Relaxed point defects in Sr2Al2S5 (P41212)

Each is one defect in a periodic cell, named by the atoms that it adds and removes. Nearby atoms may have rearranged, and its site needn't be the most stable one. Unless it was free, the lattice is the bulk crystal's, which may come from another functional.

Fe in place of one Al atom (Al15FeS40Sr16, charge -1, atomic moments summing to 3.6 μB), loosely relaxed in r2SCAN:
72
Lattice="9.472 0 0 0 9.472 0 0 0 20.9009" pbc="T T T"
S 2.382 2.393 0
Al 0.187 2.695 0.402
S 9.464 4.89 0.662
Sr 2.842 5.343 1.211
S 2.237 8.304 1.407
S 5.674 3.172 1.706
Fe 9.423 8.576 1.689
Sr 6.356 0.154 1.993
S 9.046 1.52 2.198
S 5.147 6.176 3.118
Sr 7.998 4.858 3.169
Al 4.784 3.948 3.558
S 8.488 7.877 3.611
S 2.58 3.608 3.795
Sr 1.822 0.496 3.904
S 4.752 0.142 4.501
Al 4.538 7.456 4.877
S 6.108 3.339 5.25
S 2.355 7.111 5.256
Al 2.02 4.922 5.568
S 9.323 4.691 5.915
Sr 8.881 7.558 6.405
S 5.833 6.889 6.69
S 1.543 0.926 6.886
Al 5.504 4.679 6.912
Sr 4.521 1.476 7.188
S 3.266 4.32 7.375
S 8.006 0.396 8.314
Sr 9.292 3.226 8.411
Al 0.776 0.049 8.749
S 6.296 3.795 8.774
S 1.114 7.317 9.017
Sr 4.149 6.626 9.246
S 4.583 0.034 9.758
Al 6.752 9.276 10.099
S 1.381 1.383 10.435
S 7.074 7.089 10.465
Al 9.266 6.766 10.795
S 0.032 4.595 11.135
Sr 6.631 4.168 11.643
S 7.317 1.13 11.878
Al 0.052 0.789 12.12
S 3.789 6.318 12.141
Sr 3.235 9.315 12.47
S 0.402 8.023 12.583
S 4.335 3.292 13.532
Sr 1.501 4.569 13.668
S 0.943 1.575 13.976
Al 4.69 5.53 13.993
S 6.898 5.869 14.219
Sr 7.572 8.918 14.468
S 4.705 9.337 14.993
Al 4.938 2.036 15.328
S 7.134 2.368 15.613
S 3.366 6.134 15.67
Al 7.468 4.548 16.004
S 0.158 4.771 16.365
Sr 0.54 1.874 16.904
S 3.622 2.594 17.102
Al 3.973 4.797 17.347
S 7.943 8.591 17.308
Sr 4.961 7.984 17.737
S 6.212 5.137 17.785
S 1.459 9.099 18.768
Sr 0.195 6.273 18.911
S 3.211 5.684 19.207
Al 8.669 9.41 19.253
S 8.348 2.152 19.482
Sr 5.287 2.876 19.743
S 4.903 0.028 20.192
Al 2.724 0.192 20.587
S 8.051 8.019 20.826

Fe in place of one Al atom (Al15FeS40Sr16, charge +1, atomic moments summing to 3.6 μB), relaxed in r2SCAN:
72
Lattice="9.472 0 0 0 9.472 0 0 0 20.9009" pbc="T T T"
S 2.393 2.383 0.064
S 8.185 8.155 0.061
Al 0.2 2.75 0.323
S 9.431 4.915 0.64
Sr 2.84 5.327 1.17
S 2.003 8.373 1.386
S 5.69 3.188 1.671
Fe 9.364 8.828 1.762
Sr 6.183 0.232 2.026
S 9.029 1.571 2.189
S 5.174 6.23 3.062
Sr 8.006 4.777 3.189
Al 4.788 3.986 3.528
S 8.649 7.913 3.561
S 2.576 3.657 3.738
Sr 1.899 0.625 4.076
S 4.758 0.168 4.529
Al 4.51 7.468 4.849
S 2.3 7.142 5.125
S 6.099 3.364 5.206
Al 1.996 4.954 5.535
S 9.305 4.703 5.887
Sr 8.839 7.534 6.544
S 5.799 6.917 6.646
S 1.577 0.956 6.929
Al 5.494 4.703 6.882
Sr 4.571 1.515 7.292
S 3.256 4.372 7.317
S 8.017 0.417 8.333
Sr 9.297 3.235 8.421
S 6.279 3.806 8.733
Al 0.79 0.063 8.788
S 1.138 7.326 9.011
Sr 4.172 6.616 9.282
S 4.589 0.022 9.789
Al 6.76 9.267 10.122
S 7.089 7.069 10.398
S 1.392 1.395 10.459
Al 9.27 6.754 10.783
S 0.016 4.582 11.105
Sr 6.615 4.148 11.632
S 7.314 1.101 11.914
Al 0.051 0.767 12.122
S 3.808 6.269 12.156
Sr 3.241 9.288 12.492
S 0.399 7.999 12.577
S 4.361 3.243 13.57
Sr 1.52 4.552 13.596
S 0.959 1.549 13.973
Al 4.7 5.485 14.012
S 6.906 5.822 14.227
Sr 7.597 8.869 14.5
S 4.724 9.287 15.011
Al 4.962 1.981 15.351
S 7.15 2.295 15.727
S 3.355 6.086 15.681
Al 7.457 4.499 16.003
S 0.157 4.765 16.309
Sr 0.618 1.927 16.816
S 3.639 2.537 17.142
Al 3.971 4.749 17.341
S 7.861 8.46 17.449
Sr 4.863 7.935 17.702
S 6.206 5.108 17.801
S 1.489 9.077 18.714
Sr 0.193 6.214 18.807
S 3.174 5.639 19.201
Al 8.749 9.443 19.193
S 8.381 2.159 19.447
Sr 5.333 2.829 19.682
S 4.865 9.38 20.284
Al 2.689 0.225 20.518

Fe in place of one Al atom (Al15FeS40Sr16, charge +3, atomic moments summing to 3.4 μB), relaxed in r2SCAN:
72
Lattice="9.472 0 0 0 9.472 0 0 0 20.9009" pbc="T T T"
S 7.958 8.083 0.02
Al 0.134 2.671 0.353
S 0.089 4.833 0.701
Sr 2.908 5.462 1.296
S 2.05 8.43 1.388
S 5.642 3.179 1.667
Al 9.292 8.717 1.696
Sr 6.186 0.24 2.138
S 9.033 1.475 2.144
S 5.188 6.201 3.111
Sr 7.991 4.904 3.22
Al 4.788 3.953 3.558
S 8.483 7.927 3.555
S 2.579 3.605 3.721
Sr 1.816 0.598 4.092
S 4.688 0.175 4.552
Al 4.518 7.472 4.87
S 2.305 7.091 5.011
S 6.129 3.356 5.227
Al 2.004 4.913 5.505
S 9.32 4.692 5.889
Sr 8.855 7.56 6.433
S 5.803 6.949 6.674
S 1.578 0.926 6.932
Al 5.499 4.741 6.85
Sr 4.541 1.487 7.237
S 3.277 4.357 7.304
S 8.01 0.396 8.321
Sr 9.374 3.235 8.411
Al 0.781 0.043 8.785
S 6.368 3.989 8.765
S 1.114 7.3 8.955
Sr 4.107 6.613 9.264
S 4.589 0.02 9.761
Al 6.752 9.289 10.1
S 1.418 1.387 10.438
S 7.106 7.072 10.479
Al 9.325 6.715 10.75
S 0.046 4.557 11.12
Sr 6.638 4.121 11.701
S 7.318 1.107 11.889
Al 0.06 0.783 12.082
S 3.842 6.347 12.174
S 0.384 8.002 12.535
Sr 3.27 9.344 12.474
S 4.347 3.293 13.59
Sr 1.505 4.554 13.648
S 0.935 1.525 13.97
Al 4.704 5.528 14.041
S 6.914 5.86 14.245
Sr 7.621 8.913 14.432
S 4.752 9.32 14.998
Al 4.956 2.016 15.358
S 7.147 2.332 15.716
S 3.352 6.137 15.715
Al 7.478 4.529 16.005
S 0.173 4.746 16.359
Sr 0.59 1.881 16.824
S 3.646 2.543 17.161
Al 3.952 4.759 17.343
S 8.131 8.517 17.35
Sr 4.991 7.939 17.591
S 6.214 5.159 17.798
Sr 0.125 6.125 18.894
S 1.415 9.049 18.908
S 3.163 5.523 19.272
Al 8.6 9.43 19.29
S 8.355 2.168 19.438
Sr 5.349 2.98 19.698
S 4.821 0.039 20.174
Fe 2.721 0.166 20.558
S 2.381 2.271 20.747

Fe in place of one Al atom (Al15FeS40Sr16, charge -3, atomic moments summing to 3.2 μB), loosely relaxed in r2SCAN:
72
Lattice="9.472 0 0 0 9.472 0 0 0 20.9009" pbc="T T T"
S 2.388 2.399 0.009
Al 0.191 2.695 0.402
S 0.043 4.909 0.611
Sr 2.883 5.375 1.107
S 2.272 8.296 1.431
Fe 9.428 8.68 1.435
S 5.683 3.272 1.685
Sr 6.451 0.136 2.026
S 9.023 1.572 2.188
Sr 8.024 5.036 3.089
S 5.146 6.25 3.13
Al 4.785 4.015 3.536
S 8.566 7.997 3.626
Sr 1.666 0.379 3.833
S 2.585 3.672 3.779
S 4.712 0.18 4.517
Al 4.527 7.504 4.902
S 6.096 3.398 5.239
S 2.365 7.139 5.351
Al 2.018 4.945 5.563
S 9.316 4.71 5.894
Sr 8.843 7.58 6.373
S 5.811 6.91 6.722
S 1.522 0.942 6.892
Al 5.483 4.699 6.921
Sr 4.491 1.487 7.176
S 3.248 4.323 7.387
S 7.989 0.409 8.318
Sr 9.289 3.229 8.399
Al 0.759 0.047 8.747
S 6.288 3.79 8.767
S 1.099 7.314 9.01
Sr 4.121 6.611 9.325
S 4.567 0.027 9.772
Al 6.74 9.273 10.106
S 1.371 1.352 10.45
S 7.079 7.081 10.419
Al 9.259 6.741 10.789
S 0.009 4.571 11.125
Sr 6.562 4.201 11.667
S 7.322 1.098 11.892
Al 0.056 0.747 12.143
S 3.9 6.213 12.214
S 0.404 7.979 12.58
Sr 3.27 9.249 12.572
S 4.278 3.157 13.427
Sr 1.514 4.553 13.683
S 0.948 1.518 13.998
Al 4.733 5.316 14.203
S 6.936 5.873 14.172
Sr 7.566 8.89 14.537
S 4.735 9.369 15.067
Al 4.943 2.123 15.343
S 7.163 2.327 15.584
S 3.278 6.206 15.649
Al 7.369 4.523 15.967
S 0.101 4.722 16.325
Sr 0.505 1.847 16.943
S 3.594 2.569 17.117
Al 4.123 4.767 17.152
S 8 8.63 17.358
S 6.3 5.169 17.848
Sr 4.983 7.972 17.803
Sr 0.206 6.255 18.836
S 1.501 9.064 18.785
S 3.272 5.602 19.103
Al 8.739 9.384 19.381
S 8.34 2.135 19.502
Sr 5.236 2.903 19.719
S 4.901 0.067 20.221
Al 2.713 0.187 20.628
S 7.93 7.915 20.794

Fe in place of one Al atom (Al15FeS40Sr16, charge -2, atomic moments summing to 3 μB), loosely relaxed in r2SCAN:
72
Lattice="9.472 0 0 0 9.472 0 0 0 20.9009" pbc="T T T"
Al 0.197 2.698 0.391
S 0.031 4.905 0.628
Sr 2.855 5.349 1.214
S 2.26 8.287 1.39
Fe 9.42 8.685 1.377
S 5.695 3.222 1.715
Sr 6.457 0.11 2.053
S 9.04 1.547 2.158
Sr 8.025 5.006 3.115
S 5.15 6.198 3.15
Al 4.799 3.96 3.569
S 8.585 7.969 3.593
Sr 1.671 0.342 3.817
S 2.597 3.613 3.811
S 4.707 0.143 4.513
Al 4.536 7.469 4.909
S 6.119 3.347 5.265
S 2.378 7.107 5.375
Al 2.028 4.911 5.577
S 9.325 4.697 5.905
Sr 8.865 7.576 6.348
S 5.84 6.876 6.718
S 1.504 0.915 6.889
Al 5.502 4.664 6.928
Sr 4.476 1.466 7.145
S 3.261 4.294 7.402
S 7.979 0.389 8.326
Sr 9.287 3.219 8.38
Al 0.745 0.036 8.747
S 6.299 3.784 8.793
S 1.084 7.307 9.031
Sr 4.112 6.632 9.225
S 4.567 0.035 9.762
Al 6.734 9.263 10.108
S 1.358 1.363 10.443
S 7.049 7.078 10.498
Al 9.245 6.758 10.807
S 0.025 4.586 11.141
Sr 6.631 4.149 11.651
S 7.301 1.11 11.894
Al 0.037 0.772 12.132
S 3.772 6.312 12.135
Sr 3.226 9.307 12.486
S 0.389 8.008 12.601
S 4.323 3.287 13.521
Sr 1.498 4.556 13.687
S 0.938 1.563 13.982
Al 4.684 5.527 13.987
S 6.893 5.869 14.209
Sr 7.572 8.911 14.516
S 4.702 9.333 15.005
Al 4.935 2.034 15.326
S 7.134 2.382 15.56
S 3.378 6.135 15.668
Al 7.476 4.548 15.995
S 0.164 4.761 16.356
Sr 0.51 1.835 16.946
S 3.629 2.606 17.092
S 8.007 8.664 17.323
Al 3.994 4.804 17.35
S 6.233 5.13 17.778
Sr 5.051 7.997 17.82
S 1.5 9.08 18.758
Sr 0.215 6.287 18.913
S 3.247 5.703 19.203
Al 8.739 9.405 19.376
S 8.35 2.158 19.474
Sr 5.294 2.864 19.778
S 4.911 0.058 20.219
Al 2.719 0.193 20.606
S 2.39 2.412 20.849
S 7.908 7.913 20.75

Fe in place of one Al atom (Al15FeS40Sr16, atomic moments summing to 4.3 μB), relaxed in r2SCAN:
72
Lattice="9.472 0 0 0 9.472 0 0 0 20.9009" pbc="T T T"
S 2.395 2.396 0.015
Al 0.204 2.724 0.334
S 9.44 4.897 0.648
Sr 2.831 5.353 1.2
S 2.177 8.367 1.447
S 5.691 3.163 1.699
Fe 9.41 8.74 1.686
Sr 6.233 0.161 2.006
S 9.051 1.517 2.157
S 5.155 6.199 3.091
Sr 7.982 4.845 3.172
Al 4.783 3.96 3.542
S 8.559 7.902 3.535
S 2.575 3.626 3.764
Sr 1.895 0.562 4.009
S 4.774 0.147 4.54
Al 4.531 7.453 4.875
S 6.103 3.353 5.228
S 2.337 7.128 5.2
Al 2.012 4.94 5.548
S 9.315 4.704 5.892
Sr 8.881 7.565 6.437
S 5.833 6.9 6.674
S 1.555 0.94 6.908
Al 5.497 4.691 6.896
Sr 4.55 1.501 7.247
S 3.258 4.343 7.346
S 8.007 0.403 8.321
Sr 9.289 3.236 8.409
Al 0.777 0.055 8.769
S 6.282 3.8 8.755
S 1.117 7.32 9.007
Sr 4.158 6.62 9.26
S 4.581 0.025 9.777
Al 6.752 9.27 10.11
S 1.383 1.389 10.445
S 7.075 7.078 10.443
Al 9.264 6.76 10.785
S 0.023 4.589 11.121
Sr 6.621 4.161 11.638
S 7.313 1.118 11.893
Al 0.048 0.779 12.12
S 3.799 6.295 12.151
Sr 3.235 9.301 12.484
S 0.4 8.013 12.575
S 4.347 3.27 13.556
Sr 1.509 4.561 13.639
S 0.946 1.562 13.975
Al 4.695 5.51 14.007
S 6.904 5.844 14.228
Sr 7.582 8.896 14.482
S 4.711 9.314 15.002
Al 4.945 2.01 15.345
S 7.137 2.331 15.673
S 3.361 6.113 15.68
Al 7.463 4.522 16.01
S 0.159 4.752 16.344
Sr 0.573 1.88 16.869
S 3.625 2.571 17.125
Al 3.967 4.777 17.351
S 7.923 8.519 17.361
Sr 4.923 7.962 17.72
S 6.207 5.124 17.797
S 1.467 9.078 18.773
Sr 0.188 6.24 18.857
S 3.191 5.671 19.209
Al 8.698 9.411 19.23
S 8.359 2.145 19.459
Sr 5.309 2.858 19.722
S 4.892 9.457 20.215
Al 2.72 0.207 20.568
S 8.075 8.078 20.899

Fe in place of one Al atom (Al15FeS40Sr16, charge +2, atomic moments summing to 4.2 μB), loosely relaxed in r2SCAN:
72
Lattice="9.472 0 0 0 9.472 0 0 0 20.9009" pbc="T T T"
S 7.988 8.057 0.018
Al 0.148 2.687 0.276
S 0.075 4.846 0.677
Sr 2.923 5.386 1.23
S 2.142 8.329 1.369
Al 9.402 8.672 1.633
S 5.641 3.183 1.675
Sr 6.271 0.228 2.117
S 9.126 1.443 2.076
S 5.174 6.2 3.116
Sr 7.998 4.903 3.194
S 8.594 7.912 3.533
Al 4.792 3.957 3.564
S 2.584 3.604 3.749
Sr 1.861 0.537 4.049
S 4.739 0.151 4.558
Al 4.549 7.451 4.898
S 6.14 3.345 5.222
S 2.349 7.103 5.193
Al 2.023 4.905 5.542
S 9.33 4.682 5.893
Sr 8.898 7.559 6.433
S 5.854 6.908 6.683
S 1.561 0.902 6.916
Al 5.524 4.698 6.877
Sr 4.558 1.487 7.247
S 3.291 4.327 7.333
S 8.014 0.389 8.326
Sr 9.325 3.241 8.429
Al 0.779 0.035 8.793
S 6.332 3.862 8.765
S 1.12 7.299 8.998
Sr 4.134 6.614 9.239
S 4.584 0.023 9.774
Al 6.75 9.286 10.116
S 1.395 1.385 10.451
S 7.095 7.082 10.453
Al 9.3 6.741 10.787
S 0.04 4.576 11.136
Sr 6.634 4.127 11.674
S 7.312 1.113 11.901
Al 0.049 0.778 12.113
S 3.867 6.34 12.146
Sr 3.255 9.326 12.483
S 0.402 8.01 12.575
S 4.337 3.292 13.559
Sr 1.493 4.562 13.67
S 0.914 1.555 13.996
Al 4.712 5.523 14.023
S 6.921 5.854 14.23
Sr 7.583 8.902 14.465
S 4.707 9.326 15.02
Al 4.94 2.025 15.34
S 7.136 2.351 15.682
S 3.357 6.144 15.678
Al 7.471 4.547 16.015
S 0.165 4.769 16.377
Sr 0.562 1.909 16.876
S 3.629 2.581 17.123
Al 3.951 4.791 17.336
S 7.947 8.508 17.366
Sr 4.92 7.962 17.696
S 6.197 5.156 17.791
Sr 0.149 6.206 18.898
S 1.347 9.13 18.88
S 3.181 5.675 19.217
Al 8.545 9.427 19.263
S 8.258 2.162 19.436
Sr 5.307 2.948 19.699
S 4.825 0.047 20.305
Fe 2.683 0.215 20.541
S 2.33 2.36 20.557
